Relaxed point defects in Te2Bi2Ba5 (R3)

Each is one defect in a periodic cell, named by the atoms that it adds and removes. Nearby atoms may have rearranged, and its site needn't be the most stable one. Unless it was free, the lattice is the bulk crystal's, which may come from another functional.

One Te vacancy (Ba45Bi18Te17), relaxed in r2SCAN+rVV10:
80
Lattice="-7.3903 -12.8004 0 -7.3903 12.8004 0 0 0 -18.2639" pbc="T T T"
Bi -9.339 2.14 -17.512
Bi -4.574 3.659 -17.509
Bi -8.257 7.012 -17.492
Ba -8.5 -7.97 -17.199
Ba -3.651 -3.404 -17.181
Ba -10.006 -1.451 -17.194
Bi -10.193 -4.749 -16.056
Bi -5.562 -6.485 -16.04
Bi -6.392 -1.59 -16.045
Ba -3.39 0.796 -15.844
Ba -6.366 9.455 -15.826
Ba -12.34 2.591 -15.748
Ba -7.383 4.263 -15.48
Te -8.344 -10.072 -14.366
Te -1.874 -2.204 -14.365
Te -11.92 -0.525 -14.357
Ba -8.347 0.634 -14.169
Ba -3.753 5.244 -14.185
Ba -10.04 6.918 -14.166
Ba -7.384 -4.268 -13.968
Te -5.392 2.125 -13.092
Te -10.205 3.619 -13.059
Te -6.521 7.061 -13.087
Ba -6.325 -7.861 -12.609
Ba -11.036 -3.395 -12.619
Ba -4.801 -1.539 -12.622
Ba -14.775 -0.003 -12.349
Bi -9.32 -6.404 -11.412
Bi -4.575 -4.872 -11.414
Bi -8.268 -1.53 -11.412
Ba -11.036 0.853 -11.087
Ba -2.611 2.808 -11.1
Ba -8.514 9.131 -11.095
Bi -6.393 -10.123 -9.952
Bi -12.954 -2.204 -9.953
Bi -2.818 -0.476 -9.955
Ba -6.378 0.916 -9.739
Ba -10.8 5.061 -9.737
Ba -4.993 6.819 -9.745
Ba -7.394 -4.27 -9.395
Te -9.275 2.059 -8.264
Te -4.543 3.739 -8.277
Te -8.358 6.991 -8.28
Ba -8.363 -7.905 -8.08
Ba -3.783 -3.286 -8.093
Ba -10.046 -1.618 -8.074
Ba -0.001 -0.002 -7.879
Te -5.407 -6.403 -7.005
Te -10.233 -4.922 -6.991
Te -6.543 -1.47 -6.993
Ba -3.656 0.877 -6.531
Ba -12.204 2.719 -6.515
Ba -6.321 9.191 -6.536
Ba -7.393 4.261 -6.26
Bi -8.264 -10.063 -5.296
Bi -1.947 -2.148 -5.345
Bi -11.979 -0.613 -5.32
Ba -8.542 0.596 -4.98
Ba -3.653 5.126 -5.007
Ba -9.994 7.081 -5.018
Bi -5.58 2.063 -3.872
Bi -6.4 6.944 -3.865
Bi -10.233 3.801 -3.848
Ba -6.373 -7.534 -3.708
Ba -5.006 -1.707 -3.657
Ba -10.81 -3.47 -3.643
Ba -0.041 -0.064 -3.341
Te -9.269 -6.499 -2.186
Te -4.534 -4.78 -2.195
Te -8.375 -1.539 -2.18
Ba -11.255 1.02 -1.982
Ba -2.684 2.646 -2.015
Ba -8.36 9.164 -1.987
Ba -7.394 4.261 -1.785
Te -12.809 -2.126 -0.911
Te -2.855 -0.655 -0.921
Ba -6.333 0.657 -0.442
Ba -11.006 5.177 -0.444
Ba -4.8 6.988 -0.444
Ba -7.388 -4.284 -0.176
